Relaxed point defects in Nb9PO25 (C2)

Each is one defect in a periodic cell, named by the atoms that it adds and removes. Nearby atoms may have rearranged, and its site needn't be the most stable one. Unless it was free, the lattice is the bulk crystal's, which may come from another functional.

O in place of one Nb atom (Nb26O76P3, charge +1, atomic moments summing to 1.7 μB), loosely relaxed in r2SCAN:
105
Lattice="0 -11.5001 0 0.0005 -5.75 11.0685 -11.0697 -5.75 -0.0003" pbc="T T T"
Nb -11.001 -17.117 0.013
O -0.083 -9.559 0.241
O -0.206 -1.856 0.212
O -4.418 -11.397 0.451
O -4.418 -7.565 0.522
O -4.403 -3.819 0.504
O -9.226 -13.426 0.737
O -9.215 -9.514 0.663
O -9.133 -5.802 0.727
Nb -7.313 -5.719 1.064
Nb -7.501 -13.424 1.302
Nb -7.527 -9.51 1.332
O -7.037 -11.46 1.526
O -7.054 -15.341 1.59
O -7.079 -7.579 1.66
O -0.712 -7.495 1.822
O -0.65 -3.975 1.832
O -0.499 -11.515 2.007
O -5.413 -13.391 2.209
Nb -4.999 -11.496 2.249
O -5.443 -9.524 2.249
O -5.455 -5.707 2.262
Nb -4.902 -7.662 2.392
Nb -4.874 -3.827 2.407
O -3.216 -11.514 2.854
O -3.186 -3.796 3.014
O -9.19 -16.575 3.051
O -3.233 -7.72 3.058
O -8.004 -13.396 3.249
O -8.062 -9.548 3.226
Nb -1.457 -11.506 3.526
Nb -1.184 -7.646 3.553
Nb -1.138 -3.863 3.556
O -1.458 -13.415 4.03
O -1.466 -9.601 4.018
O -9.296 -17.191 4.14
O -1.543 -5.759 4.057
O -5.635 -11.408 4.212
O -5.73 -15.227 4.258
O -5.852 -7.467 4.299
O -10.544 -13.433 4.362
O -10.529 -9.641 4.402
O -10.498 -17.387 4.617
Nb -8.683 -13.418 4.967
Nb -8.649 -9.533 4.998
O -4.226 -9.636 5.251
O -4.193 -5.907 5.272
O -4.263 -13.621 5.414
P -5.457 -10.525 5.444
O -8.877 -15.269 5.544
O -8.822 -11.528 5.488
P -5.473 -6.682 5.543
O -2.205 -15.348 5.648
P -5.545 -14.442 5.559
O -2.241 -11.524 5.617
O -8.791 -7.765 5.574
O -6.709 -17.223 5.72
O -6.727 -9.729 5.696
O -2.181 -7.682 5.656
O -6.764 -13.544 5.775
Nb -2.331 -5.714 6.149
Nb -2.355 -13.402 6.175
Nb -2.362 -9.539 6.154
O -0.482 -13.487 6.673
O -5.201 -11.379 6.707
O -0.488 -9.685 6.661
O -5.425 -15.367 6.785
O -5.359 -7.476 6.827
O -0.51 -5.801 6.78
O -9.481 -13.385 7.049
O -9.479 -9.668 7.044
Nb -9.785 -15.405 7.335
Nb -9.795 -19.187 7.372
O -9.623 -17.287 7.451
Nb -9.816 -11.537 7.479
O -2.999 -9.529 7.84
O -3.058 -5.699 7.827
O -2.959 -13.372 7.874
O -7.775 -11.519 8.027
O -7.853 -19.234 8.147
O -7.87 -15.352 8.148
Nb -6.052 -11.516 8.494
Nb -6.179 -19.174 8.779
Nb -6.188 -15.343 8.809
O -5.603 -13.398 8.763
O -5.61 -9.563 8.801
O -5.667 -17.225 8.914
O -10.353 -19.475 9.198
O -10.368 -14.957 9.153
O -10.238 -11.481 9.304
O -4.026 -15.301 9.526
O -4.035 -11.487 9.494
O -4.002 -7.642 9.556
Nb -3.558 -17.236 9.785
Nb -3.628 -9.583 9.848
Nb -3.619 -13.407 9.852
O -1.871 -9.654 10.345
O -1.83 -17.201 10.373
O -1.877 -13.418 10.389
O -6.622 -11.471 10.476
O -6.653 -19.174 10.637
O -6.649 -15.175 10.645
Nb -11.029 -19.037 10.927
O -10.971 -17.201 10.867
Nb -11.047 -15.149 10.899

O in place of one Nb atom (Nb26O76P3, charge +3, atomic moments summing to 1.7 μB), loosely relaxed in r2SCAN:
105
Lattice="0 -11.5001 0 0.0005 -5.75 11.0685 -11.0697 -5.75 -0.0003" pbc="T T T"
Nb -0.074 -3.808 0.036
O -10.774 -15.559 0.147
O -0.205 -5.698 0.067
O -10.546 -7.419 0.271
O -4.377 -11.429 0.499
O -4.387 -7.574 0.524
O -4.4 -3.804 0.525
O -9.229 -9.738 0.637
O -9.239 -13.382 0.684
Nb -7.458 -13.378 1.178
Nb -7.479 -9.607 1.168
O -10.661 -6.659 1.355
Nb -7.142 -5.733 1.364
O -7.003 -11.473 1.539
O -7.076 -7.647 1.529
O -7.026 -15.261 1.57
O -0.904 -12.238 1.738
O -0.646 -7.849 1.823
O -0.663 -3.61 1.871
O -5.395 -13.366 2.222
O -5.424 -9.563 2.219
O -5.395 -5.713 2.217
Nb -4.852 -11.491 2.311
Nb -4.846 -15.231 2.429
Nb -4.84 -7.759 2.409
O -3.107 -11.493 2.888
O -8.301 -17.134 2.992
O -3.161 -7.765 3.021
O -3.163 -3.801 3.016
O -8.044 -13.302 3.214
O -8.061 -9.507 3.165
Nb -1.147 -7.722 3.609
Nb -1.29 -11.566 3.724
Nb -1.151 -3.866 3.67
O -1.483 -9.634 4.029
O -1.502 -5.792 3.993
O -1.538 -13.477 4.145
O -10.567 -17.301 4.206
O -5.74 -7.573 4.215
O -5.73 -15.193 4.263
O -5.655 -11.4 4.258
O -10.533 -13.427 4.402
O -10.513 -9.659 4.36
Nb -8.685 -17.143 4.812
Nb -8.623 -13.35 4.902
Nb -8.59 -9.457 4.881
O -8.841 -7.593 5.344
O -4.26 -5.881 5.255
O -8.857 -15.307 5.378
O -4.252 -13.538 5.36
O -4.239 -9.725 5.404
O -6.81 -17.311 5.542
P -5.529 -14.369 5.544
O -8.869 -11.46 5.482
P -5.513 -10.57 5.529
P -5.546 -6.692 5.458
O -2.187 -11.546 5.608
O -2.182 -7.707 5.643
O -2.187 -15.394 5.664
O -6.794 -13.519 5.747
O -6.775 -9.692 5.684
Nb -2.425 -5.773 6.146
Nb -2.398 -13.444 6.197
Nb -2.367 -9.569 6.196
O -0.508 -13.479 6.725
O -0.481 -9.672 6.69
O -5.409 -7.501 6.747
O -5.346 -15.228 6.798
O -5.427 -11.399 6.825
O -9.539 -17.206 6.929
O -9.509 -9.506 6.89
O -0.523 -5.82 6.86
O -9.556 -13.373 7.051
Nb -9.806 -11.377 7.333
Nb -9.839 -19.061 7.424
Nb -9.847 -15.235 7.494
O -3.114 -5.741 7.79
O -3.007 -13.315 7.889
O -2.966 -9.614 7.89
O -7.882 -19.229 8.039
O -7.89 -15.388 8.059
O -7.957 -11.589 8.17
Nb -6.169 -19.176 8.638
Nb -6.168 -15.39 8.661
Nb -6.204 -11.53 8.696
O -5.745 -17.235 8.804
O -5.66 -13.375 8.88
O -5.663 -9.577 8.856
O -10.278 -10.217 9.08
O -10.355 -18.946 9.22
O -10.415 -15.073 9.262
O -4.046 -15.302 9.503
O -4.079 -7.668 9.492
O -4.087 -11.476 9.593
Nb -3.484 -17.258 9.827
Nb -3.638 -13.443 9.859
Nb -3.662 -9.549 9.859
O -1.808 -17.321 10.263
O -10.364 -22.229 10.355
O -1.832 -13.637 10.377
O -1.86 -9.34 10.403
O -6.699 -19.106 10.544
O -6.664 -15.241 10.557
O -6.957 -11.393 10.588
Nb -0.021 -13.327 11.024

O in place of one Nb atom (Nb26O76P3, charge -1), loosely relaxed in r2SCAN:
105
Lattice="0 -11.5001 0 0.0005 -5.75 11.0685 -11.0697 -5.75 -0.0003" pbc="T T T"
Nb -0.009 -7.509 0.069
Nb -0.017 -3.629 0.099
O -0.121 -1.773 0.347
O -0.119 -9.606 0.359
O -4.377 -7.578 0.42
O -4.384 -3.808 0.445
O -4.516 -11.451 0.474
O -9.179 -5.758 0.57
O -9.208 -13.471 0.687
O -9.208 -9.486 0.692
Nb -7.43 -13.388 1.182
Nb -7.415 -9.563 1.173
Nb -7.437 -5.725 1.18
O -7.054 -15.309 1.536
O -7.132 -11.467 1.492
O -7.037 -7.623 1.529
O -0.715 -7.473 1.872
O -0.734 -3.982 1.859
O -5.433 -13.39 2.196
O -5.421 -9.541 2.181
O -5.473 -5.71 2.214
Nb -4.883 -7.653 2.257
Nb -4.901 -3.828 2.31
O -10.87 -17.253 2.5
Nb -4.837 -11.497 2.455
O -3.172 -11.517 2.913
O -3.222 -7.597 2.959
O -3.227 -3.902 2.977
O -8.182 -17.222 3.224
O -8.061 -13.383 3.187
O -8.049 -9.514 3.184
O -0.458 -11.472 3.573
Nb -1.272 -7.683 3.661
Nb -1.271 -3.856 3.666
O -1.555 -13.565 4.137
O -1.611 -9.465 4.113
O -5.766 -15.247 4.226
O -5.736 -7.54 4.223
O -1.582 -5.766 4.155
O -5.793 -11.358 4.264
O -10.549 -13.427 4.388
O -10.541 -9.701 4.365
O -10.825 -17.233 4.667
Nb -8.696 -13.407 4.867
Nb -8.699 -9.534 4.857
Nb -8.526 -17.229 4.983
O -4.308 -13.537 5.272
O -4.32 -9.674 5.32
O -4.269 -5.848 5.325
O -8.909 -15.382 5.388
O -8.804 -11.513 5.433
O -8.947 -7.63 5.354
P -5.559 -14.399 5.478
P -5.585 -10.509 5.52
P -5.485 -6.749 5.484
O -6.755 -17.371 5.738
O -2.258 -15.392 5.684
O -6.826 -13.571 5.715
O -6.836 -9.65 5.732
O -2.258 -7.639 5.681
O -2.368 -11.5 5.824
Nb -2.42 -13.343 6.012
Nb -2.419 -9.572 6.06
Nb -2.44 -5.722 6.197
O -0.54 -13.47 6.726
O -0.53 -9.61 6.729
O -0.476 -5.815 6.671
O -5.335 -15.232 6.753
O -5.403 -11.376 6.774
O -5.309 -7.565 6.764
O -9.576 -17.261 7.046
O -9.495 -13.431 7.023
O -9.5 -9.581 6.986
Nb -9.828 -11.494 7.317
Nb -9.912 -19.186 7.473
Nb -9.899 -15.318 7.483
O -3.032 -13.496 7.795
O -3.033 -9.46 7.814
O -2.939 -5.717 7.94
O -7.854 -19.161 7.986
O -7.859 -15.417 8.013
O -7.9 -11.534 8.151
Nb -6.158 -15.363 8.609
Nb -6.17 -7.692 8.625
Nb -6.164 -11.527 8.651
O -5.647 -17.234 8.802
O -5.665 -13.399 8.791
O -5.669 -9.563 8.804
O -10.457 -11.336 9.138
O -10.355 -19.336 9.245
O -10.363 -15.11 9.249
O -4.004 -11.483 9.444
O -4.07 -15.324 9.535
O -4.07 -7.647 9.531
Nb -3.559 -13.424 9.699
Nb -3.581 -9.57 9.751
Nb -3.663 -17.249 9.903
O -1.826 -13.458 10.313
O -1.831 -9.525 10.318
O -6.71 -19.117 10.514
O -6.706 -15.251 10.51
O -1.915 -17.258 10.55
O -6.612 -11.432 10.571
Nb -11.043 -22.847 10.905
O -11.007 -17.182 10.96

O in place of one Nb atom (Nb26O76P3, charge -3), loosely relaxed in r2SCAN:
105
Lattice="0 -11.5001 0 0.0005 -5.75 11.0685 -11.0697 -5.75 -0.0003" pbc="T T T"
O -0.063 -9.598 0.032
Nb -0.054 -11.475 0.106
Nb -0.017 -7.618 0.104
Nb -0.008 -3.785 0.084
O -4.4 -7.586 0.419
O -4.528 -11.437 0.512
O -4.4 -3.755 0.453
O -9.163 -5.746 0.626
O -9.206 -13.457 0.717
O -9.227 -9.489 0.761
Nb -7.424 -13.364 1.204
Nb -7.425 -9.541 1.217
Nb -7.449 -5.7 1.228
O -7.029 -15.277 1.517
O -7.139 -11.444 1.527
O -7.04 -7.607 1.542
O -0.696 -7.626 1.89
O -0.719 -3.848 1.872
O -0.327 -11.754 2.033
O -5.441 -13.364 2.232
O -5.441 -9.522 2.206
Nb -4.871 -7.628 2.243
O -5.423 -5.687 2.201
Nb -4.893 -3.802 2.321
Nb -4.861 -11.467 2.489
O -3.203 -7.587 2.939
O -10.748 -16.691 3.024
O -3.209 -11.468 2.984
O -3.213 -3.872 2.963
O -8.009 -17.134 3.216
O -8.074 -13.377 3.216
O -8.051 -9.519 3.235
Nb -1.285 -7.705 3.709
Nb -1.258 -3.821 3.698
O -10.49 -17.547 4.141
O -1.582 -5.745 4.123
O -5.74 -15.222 4.243
O -1.632 -13.533 4.152
O -1.661 -9.461 4.168
O -5.715 -7.533 4.227
O -5.811 -11.346 4.305
O -10.57 -13.405 4.412
O -10.556 -9.657 4.403
Nb -8.65 -17.243 4.909
Nb -8.708 -13.395 4.905
Nb -8.693 -9.566 4.919
O -4.308 -13.515 5.315
O -4.324 -9.666 5.347
O -8.914 -15.365 5.387
O -8.865 -7.684 5.437
O -4.287 -5.835 5.351
P -5.555 -14.386 5.505
O -8.82 -11.518 5.458
P -5.524 -6.719 5.491
P -5.579 -10.51 5.567
O -6.798 -17.382 5.73
O -2.265 -15.387 5.685
O -6.824 -13.562 5.738
O -2.27 -7.605 5.694
O -6.829 -9.656 5.799
O -2.392 -11.474 5.944
Nb -2.384 -13.317 5.981
Nb -2.417 -9.543 6.081
Nb -2.441 -5.7 6.227
O -0.541 -13.461 6.704
O -0.549 -9.605 6.727
O -0.522 -5.802 6.737
O -5.331 -15.222 6.777
O -5.363 -11.375 6.81
O -5.328 -7.548 6.776
O -9.574 -17.275 6.991
O -9.528 -13.439 7.059
O -9.534 -9.606 7.053
Nb -9.906 -19.191 7.466
Nb -9.896 -15.351 7.457
Nb -9.883 -11.514 7.495
O -3.012 -13.555 7.813
O -3.038 -9.378 7.846
O -7.866 -19.164 8.037
O -3.005 -17.182 7.955
O -7.856 -15.397 8.002
O -7.877 -11.539 8.099
Nb -6.172 -15.352 8.629
Nb -6.167 -7.683 8.624
Nb -6.177 -11.52 8.69
O -5.678 -17.223 8.823
O -5.675 -13.399 8.809
O -5.681 -9.552 8.822
O -10.357 -19.231 9.228
O -10.315 -15.359 9.224
O -10.372 -11.462 9.256
O -4.018 -11.479 9.439
O -4.11 -15.319 9.575
O -4.088 -7.633 9.56
Nb -3.552 -13.426 9.652
Nb -3.591 -9.575 9.755
Nb -3.685 -17.243 9.927
O -1.86 -13.422 10.362
O -1.871 -9.66 10.359
O -6.713 -19.083 10.537
O -6.754 -15.25 10.531
O -1.954 -17.247 10.573
O -6.621 -11.422 10.574
O -0.107 -7.672 10.89
O -11.037 -17.244 10.959

O in place of one Nb atom (Nb26O76P3, charge -5), loosely relaxed in r2SCAN:
105
Lattice="0 -11.5001 0 0.0005 -5.75 11.0685 -11.0697 -5.75 -0.0003" pbc="T T T"
Nb -11.037 -13.409 0.013
O -0.109 -1.906 0.041
Nb -11.022 -9.526 0.052
Nb -0.117 -11.432 0.319
O -4.402 -7.612 0.396
O -4.318 -3.773 0.437
O -4.493 -11.453 0.503
O -9.177 -5.736 0.594
O -9.195 -13.422 0.715
O -9.196 -9.533 0.833
Nb -7.401 -13.384 1.195
Nb -7.391 -9.565 1.231
Nb -7.498 -5.716 1.3
O -7.005 -15.298 1.462
O -7.016 -7.629 1.521
O -7.1 -11.466 1.553
O -0.668 -7.773 1.875
O -0.697 -3.869 1.878
O -0.618 -11.253 1.971
O -5.436 -13.403 2.201
O -5.369 -9.54 2.209
Nb -4.866 -7.627 2.242
O -5.415 -5.693 2.183
Nb -4.855 -3.832 2.301
Nb -4.867 -11.519 2.481
O -3.189 -7.464 2.877
O -3.232 -11.7 2.993
O -3.188 -3.893 2.961
O -8.072 -17.158 3.15
O -8.027 -13.449 3.203
O -7.987 -9.518 3.262
Nb -1.255 -7.694 3.631
Nb -1.193 -3.85 3.676
O -2.169 -9.528 3.825
O -1.584 -13.57 4.14
O -1.56 -5.785 4.062
O -5.693 -15.233 4.219
O -5.701 -7.556 4.203
O -10.509 -13.173 4.322
O -5.779 -11.356 4.318
O -10.516 -17.581 4.401
O -10.513 -9.688 4.411
O -0.846 -9.557 4.447
Nb -8.877 -17.254 4.872
Nb -8.719 -13.396 4.884
Nb -8.631 -9.593 4.952
O -4.282 -13.532 5.299
O -4.265 -5.883 5.312
O -9.028 -15.317 5.398
O -4.308 -9.69 5.382
P -5.534 -14.408 5.492
O -8.723 -11.521 5.473
O -8.769 -7.741 5.511
P -5.566 -6.693 5.459
P -5.547 -10.549 5.605
O -2.218 -7.668 5.637
O -6.795 -17.351 5.676
O -2.255 -15.414 5.67
O -6.801 -13.598 5.725
O -2.321 -11.493 5.838
O -6.785 -9.684 5.845
Nb -2.367 -13.346 5.956
Nb -2.365 -9.575 6.055
Nb -2.426 -5.742 6.185
O -0.523 -13.482 6.711
O -0.532 -5.82 6.681
O -5.282 -15.238 6.764
O -5.339 -11.426 6.834
O -5.356 -7.537 6.754
O -9.508 -17.261 7.035
O -9.534 -13.45 7.045
O -0.579 -9.641 7.011
O -9.547 -9.613 7.092
Nb -9.872 -19.185 7.424
Nb -9.862 -15.343 7.484
Nb -9.899 -11.534 7.521
O -2.985 -13.525 7.793
O -3.07 -9.437 7.779
O -3.036 -5.735 7.893
O -7.803 -15.351 7.971
O -7.855 -19.214 8.085
O -7.878 -11.541 8.12
Nb -6.135 -15.347 8.619
Nb -6.138 -7.688 8.595
Nb -6.192 -11.517 8.749
O -5.678 -17.228 8.819
O -5.652 -13.406 8.812
O -5.663 -9.558 8.828
O -10.311 -19.049 9.204
O -10.428 -11.584 9.207
O -10.131 -15.331 9.321
O -3.991 -11.472 9.444
O -4.07 -15.323 9.538
O -4.062 -7.644 9.525
Nb -3.545 -13.408 9.65
Nb -3.548 -9.562 9.718
Nb -3.66 -17.238 9.903
O -1.802 -9.577 10.252
O -1.864 -13.386 10.357
O -6.681 -19.076 10.54
O -1.937 -17.24 10.461
O -6.746 -15.286 10.531
O -6.609 -11.455 10.592
O -0.038 -15.289 10.859
O -0.071 -11.484 11.062

O in place of one Nb atom (Nb26O76P3, charge +2, atomic moments summing to 0.9 μB), loosely relaxed in r2SCAN:
105
Lattice="0 -11.5001 0 0.0005 -5.75 11.0685 -11.0697 -5.75 -0.0003" pbc="T T T"
O -0.16 -5.665 0.097
O -10.724 -15.565 0.157
O -10.826 -7.498 0.285
O -4.348 -11.438 0.507
O -4.391 -7.566 0.509
O -4.391 -3.803 0.523
O -9.219 -9.706 0.638
O -9.228 -13.377 0.685
Nb -7.45 -13.377 1.178
Nb -7.475 -9.603 1.174
Nb -7.181 -5.729 1.361
O -6.997 -11.474 1.525
O -7.089 -7.642 1.538
O -10.557 -6.803 1.466
O -7.033 -15.263 1.575
O -0.705 -11.899 1.808
O -0.648 -7.859 1.829
O -0.692 -3.728 1.865
O -5.392 -13.368 2.221
O -5.416 -9.556 2.209
O -5.425 -5.713 2.209
Nb -4.851 -11.485 2.317
Nb -4.857 -15.24 2.421
Nb -4.842 -7.745 2.391
O -3.135 -11.467 2.939
O -8.332 -17.124 3
O -3.168 -7.734 3.007
O -3.187 -3.833 3.034
O -8.043 -13.289 3.218
O -8.044 -9.537 3.174
Nb -1.152 -7.728 3.61
Nb -1.155 -3.87 3.642
Nb -1.253 -11.562 3.652
O -1.5 -9.62 4.037
O -1.504 -5.799 4.017
O -1.546 -13.474 4.091
O -5.744 -7.575 4.21
O -5.745 -15.192 4.262
O -5.683 -11.397 4.257
O -10.582 -17.308 4.352
O -10.528 -13.436 4.398
O -10.515 -9.653 4.37
Nb -8.692 -17.155 4.824
Nb -8.626 -13.34 4.907
Nb -8.61 -9.472 4.883
O -4.264 -5.882 5.24
O -8.816 -7.608 5.345
O -8.845 -15.303 5.388
O -4.259 -13.542 5.351
O -4.26 -9.715 5.381
O -6.805 -17.316 5.548
P -5.533 -14.371 5.542
O -8.881 -11.466 5.494
P -5.529 -10.569 5.525
P -5.547 -6.696 5.453
O -2.21 -11.545 5.615
O -2.189 -7.707 5.644
O -2.198 -15.385 5.666
O -6.788 -9.699 5.705
O -6.794 -13.518 5.752
Nb -2.428 -5.761 6.129
Nb -2.395 -13.422 6.171
Nb -2.391 -9.582 6.168
O -0.499 -13.474 6.696
O -0.49 -9.675 6.676
O -5.4 -7.505 6.743
O -5.345 -15.229 6.796
O -5.407 -11.396 6.821
O -9.504 -17.219 6.943
O -9.506 -9.516 6.913
O -0.538 -5.809 6.878
O -9.576 -13.372 7.063
Nb -9.847 -19.08 7.433
Nb -9.849 -15.263 7.435
Nb -9.827 -11.384 7.368
O -3.136 -5.741 7.772
O -2.997 -13.316 7.874
O -2.985 -9.612 7.868
O -7.877 -19.231 8.041
O -7.881 -15.354 8.059
O -7.924 -11.618 8.124
Nb -6.167 -19.184 8.63
Nb -6.171 -15.373 8.66
Nb -6.2 -11.531 8.688
O -5.757 -17.235 8.805
O -5.652 -13.372 8.879
O -5.668 -9.583 8.859
O -10.164 -10.286 9.117
O -10.37 -18.958 9.208
O -10.4 -15.184 9.215
O -4.042 -15.304 9.503
O -4.079 -7.669 9.489
O -4.081 -11.479 9.582
Nb -3.486 -17.257 9.812
Nb -3.613 -13.444 9.844
Nb -3.656 -9.558 9.846
O -1.804 -17.3 10.207
O -10.369 -22.268 10.416
O -1.829 -13.61 10.383
O -1.862 -9.399 10.367
O -6.696 -19.116 10.542
O -6.656 -15.237 10.56
O -6.989 -11.402 10.587
Nb -0.039 -9.409 11.048
Nb -0.016 -13.225 11.051

O in place of one Nb atom (Nb26O76P3, charge +4, atomic moments summing to 0.9 μB), loosely relaxed in r2SCAN:
105
Lattice="0 -11.5001 0 0.0005 -5.75 11.0685 -11.0697 -5.75 -0.0003" pbc="T T T"
O -0.182 -5.614 0.044
Nb -0.047 -3.681 0.018
O -10.972 -15.61 0.177
O -10.515 -7.366 0.287
O -4.364 -11.44 0.499
O -4.367 -7.578 0.524
O -4.388 -3.807 0.526
O -9.252 -13.506 0.642
O -9.218 -9.747 0.63
Nb -7.455 -13.42 1.152
Nb -7.467 -9.636 1.16
O -10.648 -6.707 1.445
Nb -7.106 -5.76 1.381
O -7.012 -11.505 1.526
O -7.052 -7.668 1.525
O -6.991 -15.277 1.569
O -0.874 -12.213 1.74
O -0.631 -7.79 1.822
O -0.618 -3.559 1.876
O -5.394 -13.378 2.213
O -5.419 -9.589 2.209
O -5.361 -5.731 2.23
Nb -4.85 -11.512 2.329
Nb -4.834 -15.244 2.435
Nb -4.825 -7.787 2.408
O -3.1 -11.506 2.883
O -8.293 -17.142 2.974
O -3.149 -7.791 3.023
O -3.145 -3.809 3.007
O -8.052 -13.336 3.177
O -8.058 -9.498 3.162
Nb -1.145 -7.693 3.606
Nb -1.143 -3.842 3.659
Nb -1.306 -11.539 3.761
O -1.478 -9.618 4.032
O -1.492 -5.778 3.991
O -1.539 -13.47 4.138
O -10.565 -17.312 4.209
O -5.722 -7.589 4.213
O -5.711 -15.192 4.264
O -5.647 -11.399 4.263
O -10.527 -13.43 4.401
O -10.514 -9.657 4.399
Nb -8.683 -17.16 4.793
Nb -8.61 -13.393 4.868
Nb -8.589 -9.449 4.869
O -4.25 -5.878 5.24
O -8.85 -15.326 5.359
O -4.245 -13.53 5.367
O -8.867 -11.473 5.44
O -4.244 -9.734 5.434
O -8.841 -7.598 5.352
P -5.536 -6.692 5.445
O -6.804 -17.319 5.516
P -5.519 -14.365 5.544
P -5.523 -10.575 5.541
O -2.178 -11.537 5.622
O -2.167 -7.692 5.65
O -2.178 -15.391 5.667
O -6.791 -13.521 5.73
O -6.783 -9.693 5.685
Nb -2.431 -5.761 6.148
Nb -2.391 -13.45 6.2
Nb -2.374 -9.55 6.205
O -0.497 -13.481 6.716
O -0.478 -9.668 6.698
O -5.393 -7.491 6.74
O -5.342 -15.224 6.799
O -5.466 -11.407 6.837
O -9.537 -17.204 6.927
O -0.517 -5.811 6.904
O -9.515 -13.398 7.008
O -9.492 -9.517 6.963
Nb -9.768 -11.416 7.23
Nb -9.831 -19.058 7.423
Nb -9.837 -15.25 7.477
O -3.13 -5.729 7.785
O -2.997 -13.317 7.892
O -2.952 -9.598 7.902
O -7.866 -19.192 8.031
O -7.879 -15.412 8.059
O -8.007 -11.554 8.221
Nb -6.154 -7.682 8.618
Nb -6.163 -15.372 8.657
Nb -6.227 -11.523 8.715
O -5.696 -17.231 8.822
O -5.668 -13.362 8.888
O -5.659 -9.58 8.859
O -10.358 -18.966 9.215
O -10.397 -15.015 9.25
O -10.417 -10.279 9.181
O -4.042 -15.299 9.508
O -4.073 -7.664 9.495
O -4.081 -11.475 9.589
Nb -3.524 -17.254 9.826
Nb -3.62 -13.438 9.859
Nb -3.657 -9.551 9.866
O -1.811 -17.31 10.202
O -10.798 -22.244 10.337
O -1.811 -13.628 10.383
O -1.852 -9.321 10.419
O -6.696 -19.111 10.528
O -6.655 -15.251 10.552
O -6.962 -11.397 10.601
Nb -0.017 -13.194 11.036

O in place of one Nb atom (Nb26O76P3, charge -2, atomic moments summing to 0.9 μB), loosely relaxed in r2SCAN:
105
Lattice="0 -11.5001 0 0.0005 -5.75 11.0685 -11.0697 -5.75 -0.0003" pbc="T T T"
O -0.119 -1.863 0.009
Nb -0.015 -7.527 0.101
Nb -0.011 -3.711 0.106
O -0.104 -9.565 0.247
O -4.393 -7.582 0.42
O -4.509 -11.452 0.506
O -4.401 -3.784 0.451
O -9.199 -13.447 0.701
O -9.206 -5.759 0.7
O -9.22 -9.497 0.755
Nb -7.421 -13.372 1.203
Nb -7.417 -9.562 1.205
Nb -7.431 -5.717 1.212
O -7.047 -15.294 1.538
O -7.123 -11.457 1.522
O -7.036 -7.621 1.537
O -0.689 -7.501 1.893
O -0.725 -3.897 1.875
O -0.422 -11.805 2.145
O -5.422 -13.38 2.225
O -5.426 -9.532 2.198
Nb -4.869 -7.641 2.236
O -5.459 -5.7 2.206
Nb -4.895 -3.818 2.322
Nb -4.846 -11.48 2.484
O -3.205 -7.596 2.945
O -10.779 -16.805 2.985
O -3.187 -11.471 2.98
O -3.217 -3.912 2.967
O -8.08 -17.186 3.232
O -8.066 -13.374 3.206
O -8.046 -9.518 3.218
Nb -1.284 -7.698 3.695
Nb -1.263 -3.844 3.696
O -1.636 -13.557 4.144
O -1.609 -9.467 4.141
O -10.622 -17.452 4.182
O -5.746 -15.237 4.242
O -5.728 -7.532 4.223
O -1.581 -5.752 4.163
O -5.8 -11.355 4.29
O -10.557 -13.407 4.407
O -10.551 -9.668 4.392
Nb -8.614 -17.23 4.948
Nb -8.706 -13.393 4.89
Nb -8.693 -9.545 4.895
O -4.308 -13.524 5.304
O -4.316 -9.673 5.329
O -8.913 -15.37 5.383
O -8.894 -7.663 5.408
O -4.293 -5.839 5.353
P -5.556 -14.391 5.499
O -8.823 -11.511 5.464
P -5.577 -10.508 5.545
P -5.527 -6.732 5.489
O -6.8 -17.377 5.734
O -2.257 -15.392 5.703
O -6.825 -13.567 5.73
O -2.27 -7.622 5.682
O -6.83 -9.658 5.772
O -2.364 -11.481 5.883
Nb -2.391 -13.318 5.982
Nb -2.413 -9.55 6.077
Nb -2.462 -5.711 6.213
O -0.539 -13.471 6.706
O -0.541 -9.589 6.733
O -0.508 -5.817 6.735
O -5.335 -15.227 6.773
O -5.373 -11.373 6.796
O -5.338 -7.556 6.772
O -9.611 -17.271 6.999
O -9.507 -13.431 7.045
O -9.521 -9.597 7.022
Nb -9.863 -11.507 7.406
Nb -9.913 -19.195 7.48
Nb -9.896 -15.336 7.476
O -3.018 -13.525 7.811
O -3.041 -9.428 7.83
O -7.868 -19.147 8.032
O -7.854 -15.429 7.999
O -2.959 -5.705 7.962
O -7.883 -11.536 8.114
Nb -6.171 -19.188 8.635
Nb -6.166 -15.364 8.627
Nb -6.168 -11.527 8.662
O -5.65 -17.231 8.825
O -5.677 -13.403 8.807
O -5.683 -9.558 8.821
O -10.37 -19.316 9.242
O -10.325 -15.242 9.239
O -10.387 -11.383 9.227
O -4.03 -11.485 9.453
O -4.09 -15.325 9.568
O -4.067 -7.64 9.554
Nb -3.543 -13.427 9.658
Nb -3.585 -9.577 9.762
Nb -3.658 -17.245 9.932
O -1.856 -9.621 10.345
O -1.845 -13.432 10.356
O -6.698 -19.101 10.537
O -6.742 -15.257 10.524
O -1.924 -17.224 10.611
O -6.665 -11.426 10.568
O -11.013 -17.202 10.911
Nb -11.056 -22.872 11.021
